Relaxed structures from a DFT study of these cases:
- an O vacancy with added 2 H near the interface of amorphous Al2O3 on amorphous InGaZnO4
- an O vacancy near the interface of amorphous Al2O3 on amorphous InGaZnO4

They can include metastable forms and reference structures, such as a clean host or a free molecule. Learned potentials proposed many of the starting structures, and made any amorphous part.

A periodic cell (Al52Ga20H2In20O157Zn20, charge +4), relaxed in r2SCAN:
271
Lattice="11 0 0 0 11 0 0 0 25.6374" pbc="T T T"
O 0.247 9.871 0.234
Ga 8.246 3.673 0.274
O 7.482 9.48 0.271
In 2.465 3.844 0.441
Zn 6.932 0.302 0.684
Zn 3.507 0.568 0.685
O 5.632 7.18 0.694
Ga 5.708 5.286 0.954
In 9.349 9.042 0.977
O 8.892 5.226 1.127
In 10.862 6.091 1.116
In 3.509 7.443 1.072
O 5.812 3.24 1.157
O 1.34 7.663 1.16
O 3.802 5.251 1.379
O 8.942 2.538 1.649
Zn 10.852 2.836 1.558
O 0.365 0.935 1.718
O 2.99 2.189 1.712
O 3.296 9.923 1.745
Zn 1.423 9.583 1.807
O 0.767 4.403 2.173
O 6.096 0.545 2.492
O 9.532 7.508 2.501
O 8.792 10.479 2.497
Ga 5.951 2.362 2.697
O 6.243 5.46 2.812
Zn 8.302 5.795 2.909
Ga 10.353 0.223 3.032
O 4.043 7.577 3.102
Zn 4.268 4.704 3.211
Ga 2.788 2.009 3.497
Zn 8.889 2.753 3.534
O 0.366 9.657 3.517
In 4.076 9.75 3.646
O 0.831 6.585 3.784
O 4.527 2.79 3.908
Ga 10.594 7.944 3.945
Ga 0.556 4.754 4.013
In 7.273 10.647 4.01
O 7.071 2.88 4.104
O 9.644 4.474 4.138
In 5.819 7.039 4.214
Zn 2.616 6.99 4.281
O 5.912 9.145 4.332
O 1.572 3.077 4.422
O 2.886 0.448 4.49
O 10.077 1.329 4.504
O 3.441 5.32 4.794
O 7.798 6.511 4.895
O 2.784 8.754 5.141
Zn 1.469 10.161 5.069
Ga 5.76 2.498 5.457
O 8.492 9.873 5.507
O 6.511 0.825 5.721
Zn 0.132 2.685 5.792
O 10.421 7.988 5.765
In 8.578 4.715 5.931
O 0.681 4.866 6.038
In 2.68 4.02 6.186
O 5.164 6.978 6.224
In 9.632 0.335 6.374
In 8.404 7.948 6.426
O 4.238 2.502 6.605
O 6.536 4.07 6.595
O 9.364 2.782 6.737
O 0.636 10.675 6.717
Zn 2.938 0.955 6.84
Zn 0.263 6.571 6.778
In 3.786 8.317 6.918
O 1.501 2.469 7.203
O 4.197 10.409 7.18
H 6.537 3.492 7.405
O 9.137 6.108 7.408
Zn 5.481 5.67 7.497
In 6.465 10.708 7.468
O 1.703 7.703 7.663
O 7.086 8.718 7.826
O 3.742 4.588 8.042
Ga 0.816 9.337 7.992
O 8.494 0.335 8.112
O 6.274 2.233 8.536
In 8.354 2.383 8.601
Ga 4.463 2.719 8.556
H 3.088 4.742 8.779
O 10.207 9.105 8.84
In 0.387 3.196 8.913
O 3.43 1.21 9.009
O 4.322 8.368 8.993
Ga 3.983 10.289 9.11
Zn 8.453 5.604 9.194
O 6.273 5.872 9.251
O 2.079 9.854 9.296
O 10.952 1.24 9.471
O 9.446 3.928 9.461
O 5.813 10.544 9.577
Zn 2.401 7.662 9.654
In 6.419 8.198 9.731
Zn 1.713 0.628 9.989
O 1.887 4.086 9.957
In 9.507 10.887 10.065
O 4.61 3.462 10.337
Ga 10.122 7.944 10.328
O 0.656 6.977 10.449
O 8.422 7.156 10.352
Zn 6.215 1.27 10.501
O 8.178 1.48 10.568
Ga 5.024 5.269 10.556
O 3.522 6.436 10.665
Ga 2.977 3.08 11.234
O 9.88 9.412 11.452
O 2.18 1.495 11.601
In 1.254 5.39 11.705
O 3.437 9.354 11.809
In 9.214 2.76 11.906
O 5.988 8.579 11.86
Ga 4.344 7.566 11.98
O 5.261 1.251 12.146
O 5.65 6.006 12.126
O 0.011 3.696 12.199
Zn 7.744 6.341 12.16
O 8.171 4.519 12.366
O 2.938 4.346 12.514
Zn 4.978 10.376 12.453
O 10.179 1.021 12.758
Ga 1.006 1.26 13.02
O 8.374 7.838 13.286
Ga 9.889 9.027 13.263
Ga 2.334 9.084 13.313
Zn 4.4 4.976 13.529
O 3.339 7.313 13.467
O 0.601 8.275 13.467
Ga 5.957 2.035 13.642
O 7.826 2.163 13.682
O 0.533 5.649 13.662
Ga 6.76 8.498 13.824
O 1.633 10.76 13.848
O 5.914 3.837 13.948
Al 7.765 4.075 14.049
O 6.24 10.234 14.04
Al 0.095 4.004 14.079
O 1.054 2.531 14.287
Al 0.643 6.999 14.725
In 9.331 1.075 14.839
O 9.45 3.756 14.806
O 9.554 9.975 14.754
O 7.51 5.618 14.994
O 3.196 9.241 15.05
O 5.766 7.642 15.2
O 5.315 1.477 15.314
Al 3.704 7.527 15.328
O 4.187 5.722 15.371
Al 2.033 10.455 15.612
O 2.034 6.785 15.72
O 10.239 7.262 15.722
Al 6.167 10.962 15.666
O 3.107 3.434 15.797
Al 5.889 5.729 15.841
O 0.686 4.277 16.025
Al 1.45 2.532 16.056
Al 2.484 5.067 16.092
Al 8.646 6.529 16.086
O 7.797 0.351 16.206
O 2.307 1.019 16.272
O 8.188 8.287 16.343
Al 9.888 9.002 16.278
O 0.595 9.653 16.334
O 10.58 1.881 16.445
Al 4.626 2.786 16.384
Al 9.843 3.573 16.659
O 5.802 4.112 16.728
O 5.545 9.772 16.787
Al 6.541 8.259 16.943
O 8.11 2.794 17.232
O 8.935 5.13 17.172
O 6.692 6.427 17.345
O 3.984 7.68 17.296
Al 7.308 4.293 17.625
O 2.799 10.199 17.685
Al 7.896 1.149 17.779
O 4.337 1.964 17.9
O 2.536 5.221 17.855
Al 4.235 9.319 17.871
O 1.566 2.588 18.035
Al 1.08 9.608 18.04
Al 2.681 1.081 18.119
Al 2.752 6.887 18.338
O 10.156 9.101 18.37
O 10.345 3.512 18.48
Al 10.906 1.782 18.621
Al 1.175 4.304 18.642
O 1.39 7.974 18.562
O 6.489 0.539 18.658
O 9.341 0.795 18.719
O 6.746 8.519 18.722
O 0.89 0.198 18.809
O 0.135 5.751 18.858
Al 7.212 6.797 19.143
Al 9.472 5.056 19.182
Al 10.713 7.438 19.221
O 7.465 4.76 19.318
O 8.958 6.853 19.278
Al 5.128 1.537 19.458
Al 9.478 10.271 19.595
O 4.565 9.359 19.656
Al 6.39 9.986 19.802
O 3.369 0.918 19.866
O 3.454 6.749 19.956
O 1.877 4.24 20.346
O 0.446 1.898 20.43
O 5.973 2.83 20.449
O 5.954 6.411 20.351
O 8.01 10.167 20.505
Al 0.969 0.184 20.695
Al 6.147 4.644 20.771
Al 4.84 7.778 20.753
O 5.585 0.374 20.897
O 9.757 4.725 20.913
O 2.094 9.774 20.852
Al 3.771 10.512 20.937
O 0.103 7.488 20.961
O 10.463 10.297 21.02
Al 2.939 5.48 21.064
Al 1.278 2.993 21.461
O 6.19 8.797 21.497
O 4.37 4.594 21.665
Al 1.666 8.165 21.743
Al 6.575 1.691 21.8
Al 0.034 5.794 21.778
O 3.595 8.207 22.026
Al 7.593 9.63 22.135
O 8.245 2.344 22.225
O 1.793 6.27 22.155
O 7.184 4.859 22.283
Al 8.868 4.179 22.358
O 0.962 0.444 22.529
O 2.658 2.445 22.507
O 0.379 3.946 22.614
Al 10.598 10.199 22.824
O 3.863 10.937 22.761
Al 4.109 3.362 22.91
O 9.053 9.063 22.989
O 7.02 0.123 23.051
O 5.572 2.376 23.137
O 9.77 5.92 23.08
Al 2.441 0.831 23.291
O 0.755 8.827 23.265
Al 4.117 7.913 23.649
Al 6.569 5.763 23.673
O 5.013 6.45 23.704
Al 9.248 7.439 23.735
Al 5.344 10.838 23.746
Al 8.63 1.643 23.822
O 9.963 0.496 24.183
O 9.275 3.508 24.217
O 7.56 7.16 24.229
Al 0.046 3.917 24.297
O 5.314 9.136 24.271
O 4.014 3.457 24.697
O 2.803 8.04 24.81
O 2.124 0.519 24.967
Al 5.664 2.618 25.011
Al 1.008 8.357 24.989
O 6.665 4.592 25.052
O 7.463 1.95 25.166
O 0.957 5.119 25.204
O 10.237 7.618 25.218
Al 6.494 8.21 25.204
O 5.171 0.794 25.274
O 0.558 2.558 25.333
Al 0.403 0.704 25.453

A periodic cell (Al52Ga20H2In20O157Zn20, charge +4), relaxed in r2SCAN:
271
Lattice="11 0 0 0 11 0 0 0 25.6374" pbc="T T T"
Ga 8.283 3.675 0.282
O 7.498 9.494 0.291
O 0.27 9.877 0.251
In 2.505 3.866 0.457
Zn 6.939 0.31 0.738
Zn 3.521 0.559 0.682
O 5.684 7.197 0.724
Ga 5.753 5.3 0.971
In 9.368 9.062 0.991
O 8.926 5.237 1.133
In 10.895 6.106 1.114
In 3.566 7.49 1.071
O 5.857 3.248 1.203
O 1.387 7.671 1.176
O 3.842 5.279 1.419
Zn 10.898 2.839 1.567
O 0.395 0.935 1.733
O 3.036 2.192 1.699
O 8.986 2.554 1.657
O 3.342 9.888 1.734
Zn 1.451 9.601 1.82
O 0.776 4.423 2.194
O 9.547 7.533 2.522
O 8.803 10.519 2.506
O 6.081 0.538 2.565
Ga 5.944 2.367 2.761
O 6.309 5.494 2.844
Zn 8.381 5.791 2.93
Ga 10.377 0.232 3.053
O 4.148 7.582 3.122
Zn 4.375 4.753 3.232
Ga 2.875 2.043 3.491
Zn 8.909 2.781 3.531
O 0.398 9.667 3.529
In 4.161 9.814 3.634
O 0.837 6.605 3.777
O 4.552 2.894 3.943
Ga 0.557 4.778 4.031
Ga 10.588 7.976 3.98
O 7.106 2.866 4.133
Zn 2.59 7.111 4.137
In 7.345 10.715 4.092
O 9.649 4.5 4.17
In 6.006 7.155 4.172
O 2.933 0.454 4.432
O 1.661 3.134 4.39
O 5.963 9.211 4.42
O 10.096 1.36 4.511
O 3.461 5.393 4.865
O 7.894 6.603 4.954
O 2.87 8.771 5.132
Zn 1.534 10.171 5.067
H 4.161 5.925 5.46
O 8.671 9.898 5.473
Ga 5.95 2.578 5.637
Zn 0.217 2.596 5.686
O 6.609 0.85 5.801
O 10.514 7.979 5.799
In 8.637 4.761 5.993
O 0.725 4.856 6.025
O 5.066 6.723 6.127
In 2.677 3.944 6.219
In 9.683 0.389 6.471
In 8.535 8.038 6.535
O 4.298 2.504 6.609
O 0.688 10.664 6.707
O 6.819 3.947 6.765
Zn 0.296 6.533 6.831
Zn 2.947 0.91 6.909
O 9.611 2.762 6.896
In 3.851 8.263 6.91
O 1.537 2.381 7.136
O 4.203 10.365 7.215
Zn 5.678 5.468 7.467
O 9.231 6.139 7.471
O 1.738 7.677 7.636
In 6.407 10.747 7.567
O 7.001 8.697 7.757
O 3.759 4.605 7.977
Ga 0.81 9.298 7.957
O 8.439 0.388 8.121
In 8.06 2.504 8.46
O 6.111 1.85 8.63
Ga 4.445 2.648 8.556
In 0.204 3.125 8.748
H 3.115 4.812 8.695
O 10.148 9.073 8.722
O 3.384 1.138 9.004
O 4.302 8.282 8.962
Zn 8.429 5.597 9.235
Ga 3.939 10.198 9.165
O 6.254 5.865 9.262
O 2.039 9.781 9.311
O 10.958 1.166 9.386
O 9.281 3.876 9.467
Zn 2.346 7.617 9.626
In 6.39 8.175 9.724
O 5.768 10.369 9.688
O 1.709 4.026 9.858
Zn 1.679 0.586 9.979
In 9.442 10.959 10.043
O 4.515 3.467 10.274
O 8.363 7.19 10.33
Ga 10.066 7.973 10.259
O 0.572 6.963 10.391
O 8.112 1.522 10.525
Ga 4.957 5.26 10.526
Zn 6.192 1.143 10.558
O 3.455 6.42 10.652
Ga 2.845 3.091 11.131
O 9.847 9.441 11.384
O 2.134 1.485 11.576
In 1.147 5.363 11.64
In 9.145 2.787 11.842
O 3.416 9.348 11.775
O 5.953 8.525 11.914
Ga 4.301 7.534 11.977
O 5.58 5.966 12.107
O 5.217 1.22 12.171
O 10.946 3.684 12.195
Zn 7.676 6.358 12.154
O 2.865 4.345 12.43
O 8.133 4.548 12.365
Zn 4.948 10.344 12.48
O 10.128 1.031 12.716
Ga 0.954 1.268 12.988
Ga 9.857 9.046 13.208
O 8.354 7.849 13.265
Ga 2.302 9.093 13.282
O 0.566 8.283 13.421
Zn 4.318 4.92 13.506
O 3.286 7.328 13.459
Ga 5.923 2.031 13.643
O 0.503 5.644 13.629
O 7.79 2.176 13.666
Ga 6.73 8.493 13.816
O 1.594 10.767 13.82
O 5.869 3.836 13.945
Al 7.729 4.078 14.039
Al 0.054 4.003 14.064
O 6.23 10.234 14.05
O 1.012 2.526 14.273
Al 0.621 7.003 14.678
O 9.537 9.987 14.714
In 9.307 1.093 14.81
O 9.415 3.76 14.805
O 7.48 5.622 14.987
O 3.166 9.255 15.031
O 5.741 7.643 15.203
O 5.301 1.478 15.325
O 4.152 5.725 15.341
Al 3.667 7.534 15.312
Al 1.998 10.468 15.58
O 1.998 6.791 15.701
O 10.221 7.271 15.681
Al 6.16 10.967 15.672
O 3.082 3.438 15.782
Al 5.854 5.738 15.826
Al 1.422 2.533 16.041
O 0.663 4.28 16.008
Al 2.451 5.073 16.077
Al 8.637 6.531 16.06
O 7.794 0.362 16.204
Al 9.869 9.01 16.231
O 2.283 1.021 16.264
O 8.175 8.287 16.334
O 0.57 9.665 16.323
O 10.557 1.888 16.438
Al 4.605 2.795 16.38
Al 9.822 3.581 16.654
O 5.777 4.125 16.723
O 5.536 9.775 16.792
Al 6.527 8.258 16.939
O 8.09 2.816 17.235
O 8.927 5.148 17.165
O 6.669 6.426 17.346
O 3.959 7.688 17.284
Al 7.289 4.323 17.614
O 2.785 10.208 17.693
Al 7.893 1.166 17.775
O 2.517 5.228 17.841
O 4.321 1.975 17.901
Al 4.218 9.324 17.867
O 1.552 2.592 18.029
Al 1.06 9.614 18.029
Al 2.669 1.084 18.113
Al 2.74 6.891 18.335
O 10.154 9.108 18.383
O 10.335 3.523 18.479
Al 10.899 1.793 18.623
Al 1.171 4.308 18.646
O 1.382 7.982 18.561
O 6.484 0.553 18.657
O 9.332 0.813 18.726
O 6.742 8.522 18.72
O 0.878 0.203 18.813
O 0.135 5.756 18.882
Al 7.21 6.803 19.141
Al 9.467 5.062 19.187
Al 10.707 7.45 19.228
O 7.46 4.769 19.317
O 8.954 6.857 19.287
Al 5.122 1.55 19.457
Al 9.484 10.285 19.595
O 4.566 9.368 19.655
Al 6.392 9.997 19.793
O 3.365 0.926 19.871
O 3.459 6.751 19.947
O 1.896 4.238 20.345
O 0.454 1.909 20.433
O 5.959 6.421 20.361
O 5.968 2.842 20.459
O 8.012 10.17 20.501
Al 0.975 0.192 20.695
Al 4.844 7.788 20.746
Al 6.157 4.655 20.778
O 5.589 0.385 20.9
O 9.755 4.73 20.922
O 2.102 9.781 20.867
Al 3.778 10.523 20.94
O 0.102 7.502 20.97
O 10.464 10.315 21.028
Al 2.948 5.486 21.065
Al 1.296 2.996 21.466
O 6.191 8.808 21.505
O 4.381 4.611 21.688
Al 1.671 8.169 21.745
Al 6.579 1.702 21.8
Al 0.037 5.801 21.776
O 3.605 8.197 22.028
O 1.796 6.275 22.15
Al 7.603 9.634 22.132
O 8.249 2.35 22.236
O 7.194 4.864 22.296
Al 8.879 4.176 22.37
O 0.973 0.456 22.534
O 2.675 2.454 22.525
O 0.393 3.948 22.616
Al 10.609 10.208 22.827
O 3.881 10.94 22.772
Al 4.129 3.37 22.927
O 9.063 9.069 22.993
O 7.048 0.134 23.059
O 9.791 5.926 23.094
O 5.585 2.371 23.157
Al 2.455 0.833 23.295
O 0.767 8.835 23.274
Al 4.142 7.931 23.649
Al 6.592 5.771 23.688
O 5.04 6.47 23.75
Al 9.275 7.449 23.744
Al 8.623 1.621 23.826
Al 5.367 10.858 23.756
O 9.975 0.494 24.195
O 9.294 3.511 24.226
O 7.589 7.165 24.242
Al 0.069 3.915 24.302
O 5.34 9.151 24.281
O 4.049 3.476 24.718
O 2.83 8.061 24.813
O 2.139 0.512 24.971
Al 5.692 2.627 25.04
Al 1.035 8.374 24.997
O 6.69 4.596 25.071
O 7.482 1.951 25.19
O 0.989 5.115 25.215
O 10.264 7.63 25.233
Al 6.523 8.222 25.206
O 5.196 0.799 25.298
O 0.582 2.558 25.341
Al 0.418 0.708 25.459

A periodic cell (Al52Ga20H2In20O157Zn20, charge +4), relaxed in r2SCAN:
271
Lattice="11 0 0 0 11 0 0 0 25.6374" pbc="T T T"
O 0.285 9.868 0.248
Ga 8.287 3.677 0.302
O 7.508 9.48 0.303
In 2.515 3.856 0.491
Zn 6.946 0.3 0.72
Zn 3.531 0.575 0.708
O 5.686 7.184 0.731
Ga 5.761 5.287 0.985
In 9.384 9.055 0.995
In 10.913 6.093 1.132
In 3.569 7.469 1.084
O 5.878 3.244 1.195
O 8.938 5.234 1.158
O 1.397 7.663 1.186
O 3.853 5.266 1.451
Zn 10.921 2.833 1.578
O 0.408 0.925 1.73
O 9.006 2.552 1.663
O 3.049 2.188 1.751
Zn 1.471 9.598 1.813
O 3.358 9.899 1.759
O 0.815 4.41 2.208
O 9.595 7.523 2.519
O 8.837 10.506 2.515
O 6.105 0.536 2.55
Ga 6.002 2.367 2.748
O 6.321 5.478 2.854
Zn 8.411 5.789 2.954
Ga 10.408 0.222 3.064
O 4.162 7.571 3.132
Zn 4.384 4.757 3.276
Zn 8.981 2.789 3.542
O 0.437 9.66 3.531
Ga 2.928 2.077 3.555
In 4.178 9.813 3.65
O 0.885 6.587 3.807
O 4.628 2.895 3.947
Ga 10.636 7.961 3.974
O 7.17 2.836 4.119
Ga 0.647 4.758 4.072
In 7.363 10.724 4.079
O 9.736 4.494 4.193
Zn 2.631 7.098 4.183
In 6.034 7.152 4.16
O 5.992 9.208 4.406
O 2.972 0.479 4.508
O 10.163 1.367 4.515
O 1.74 3.181 4.454
O 3.495 5.382 4.942
O 7.933 6.584 4.921
O 2.904 8.777 5.146
Zn 1.553 10.162 5.078
H 4.222 5.937 5.487
O 8.675 9.924 5.478
Ga 5.968 2.582 5.605
Zn 0.344 2.553 5.706
O 6.604 0.85 5.788
O 10.521 7.992 5.787
In 8.724 4.758 5.999
O 0.797 4.889 6.116
O 5.13 6.727 6.127
In 9.685 0.42 6.466
In 2.752 4.068 6.485
In 8.536 8.042 6.498
O 4.328 2.514 6.589
O 6.927 3.889 6.746
O 0.681 10.697 6.686
Zn 3.057 0.935 6.798
O 9.699 2.772 6.907
Zn 0.3 6.568 6.855
In 3.901 8.253 6.916
O 1.621 2.406 7.186
O 4.251 10.353 7.203
Zn 5.726 5.37 7.413
O 9.24 6.166 7.471
In 6.431 10.735 7.539
O 1.739 7.73 7.61
O 7.01 8.698 7.724
Ga 0.81 9.35 7.945
O 8.423 0.437 8.105
O 4.079 4.527 8.23
In 8.034 2.541 8.433
Ga 4.433 2.664 8.582
O 6.098 1.908 8.736
In 0.16 3.162 8.692
O 10.139 9.14 8.711
O 3.417 1.12 8.986
O 4.301 8.28 8.977
Ga 3.949 10.209 9.144
Zn 8.382 5.615 9.217
O 6.252 5.91 9.208
O 2.044 9.802 9.299
O 10.978 1.197 9.357
O 9.236 3.902 9.458
Zn 2.268 7.656 9.577
In 6.389 8.156 9.691
O 5.798 10.34 9.662
Zn 1.71 0.64 9.922
O 1.56 4.071 9.892
In 9.483 10.986 10.019
Ga 4.717 5.324 10.22
Ga 9.997 8.024 10.233
O 0.489 7.016 10.345
O 8.32 7.217 10.307
O 8.167 1.53 10.525
O 4.355 3.389 10.516
Zn 6.319 1.008 10.557
O 3.277 6.457 10.651
H 4.836 2.84 11.186
Ga 2.442 3.168 11.258
O 9.802 9.465 11.385
O 2.088 1.442 11.606
In 1.057 5.516 11.665
In 9.174 2.825 11.823
O 3.402 9.382 11.783
O 5.468 5.929 11.883
Ga 4.268 7.537 11.92
O 5.924 8.514 11.91
O 5.25 1.306 12.113
Zn 7.55 6.35 12.088
O 0.003 3.679 12.182
O 8.162 4.582 12.356
O 2.71 4.424 12.518
Zn 4.904 10.393 12.479
O 10.095 1.043 12.726
Ga 0.912 1.204 13.022
O 8.309 7.836 13.237
Ga 9.816 9.023 13.199
Ga 2.291 9.081 13.289
Zn 4.312 4.975 13.399
O 3.288 7.328 13.431
O 0.545 8.275 13.411
Ga 5.926 2.067 13.649
O 0.347 5.677 13.632
O 7.778 2.198 13.659
Ga 6.692 8.506 13.78
O 5.859 3.884 13.879
O 1.583 10.738 13.854
Al 7.744 4.097 14.017
O 6.191 10.259 14.02
Al 0.064 3.995 14.065
O 1.007 2.502 14.269
Al 0.581 7.009 14.69
O 9.522 9.986 14.7
In 9.287 1.103 14.804
O 9.416 3.733 14.796
O 7.48 5.621 14.979
O 3.16 9.236 15.034
O 5.728 7.644 15.182
O 5.288 1.492 15.308
O 4.147 5.713 15.306
Al 3.664 7.518 15.291
Al 2.002 10.447 15.612
O 1.989 6.774 15.661
O 10.202 7.283 15.714
Al 6.14 10.971 15.658
O 3.075 3.425 15.785
Al 5.846 5.722 15.796
Al 1.419 2.522 16.036
O 0.665 4.274 15.978
Al 2.453 5.064 16.055
Al 8.612 6.539 16.073
O 7.774 0.363 16.191
Al 9.848 9.021 16.225
O 2.285 1.014 16.267
O 8.155 8.303 16.331
O 0.55 9.665 16.332
O 10.553 1.88 16.44
Al 4.591 2.791 16.385
Al 9.813 3.57 16.646
O 5.774 4.114 16.701
O 5.517 9.777 16.776
Al 6.504 8.254 16.922
O 8.084 2.805 17.231
O 8.921 5.138 17.154
O 6.671 6.418 17.32
O 3.954 7.675 17.275
Al 7.283 4.315 17.601
O 2.77 10.192 17.679
Al 7.885 1.156 17.77
O 2.506 5.225 17.823
O 4.321 1.966 17.904
Al 4.207 9.313 17.861
O 1.548 2.589 18.026
Al 1.041 9.605 18.037
Al 2.662 1.078 18.115
Al 2.735 6.882 18.33
O 10.15 9.107 18.4
O 10.331 3.519 18.47
Al 10.894 1.788 18.619
Al 1.168 4.303 18.644
O 1.376 7.971 18.554
O 6.48 0.54 18.653
O 9.326 0.806 18.723
O 6.717 8.51 18.707
O 0.877 0.2 18.814
O 0.13 5.75 18.883
Al 7.198 6.794 19.128
Al 9.46 5.055 19.178
Al 10.698 7.444 19.224
O 7.451 4.762 19.305
O 8.944 6.85 19.271
Al 5.122 1.54 19.462
Al 9.478 10.285 19.605
O 4.553 9.36 19.65
Al 6.383 9.984 19.79
O 3.356 0.919 19.87
O 3.452 6.742 19.943
O 1.894 4.231 20.341
O 0.451 1.907 20.433
O 5.951 6.408 20.352
O 5.974 2.828 20.467
O 8.004 10.156 20.499
Al 0.975 0.191 20.699
Al 4.837 7.777 20.741
Al 6.155 4.644 20.778
O 5.579 0.374 20.893
O 9.75 4.728 20.914
O 2.097 9.774 20.867
Al 3.775 10.518 20.939
O 0.094 7.501 20.966
O 10.459 10.323 21.038
Al 2.945 5.479 21.064
Al 1.294 2.992 21.468
O 6.185 8.793 21.496
O 4.377 4.605 21.689
Al 1.667 8.164 21.745
Al 6.581 1.685 21.817
Al 0.029 5.801 21.767
O 3.601 8.183 22.03
O 1.787 6.268 22.145
Al 7.593 9.624 22.132
O 8.255 2.347 22.252
O 7.196 4.862 22.295
Al 8.884 4.181 22.37
O 0.979 0.452 22.54
O 2.673 2.457 22.534
O 0.382 3.941 22.616
Al 10.609 10.207 22.835
O 3.877 10.932 22.773
Al 4.127 3.374 22.939
O 7.017 0.116 23.045
O 9.059 9.07 22.998
O 9.784 5.923 23.087
O 5.587 2.379 23.162
Al 2.459 0.833 23.303
O 0.766 8.829 23.275
Al 6.597 5.765 23.691
Al 9.277 7.447 23.747
Al 4.142 7.914 23.652
Al 8.668 1.663 23.849
O 5.041 6.454 23.751
Al 5.358 10.839 23.762
O 9.989 0.499 24.205
O 9.31 3.51 24.242
O 7.59 7.163 24.245
Al 0.088 3.912 24.309
O 5.338 9.135 24.29
O 4.051 3.471 24.735
O 2.833 8.045 24.82
O 2.157 0.512 24.983
Al 5.701 2.62 25.038
Al 1.04 8.36 24.998
O 6.707 4.598 25.076
O 7.494 1.946 25.191
O 1.002 5.112 25.224
O 10.272 7.618 25.235
Al 6.526 8.212 25.217
O 5.2 0.794 25.299
O 0.601 2.555 25.347
Al 0.434 0.703 25.468
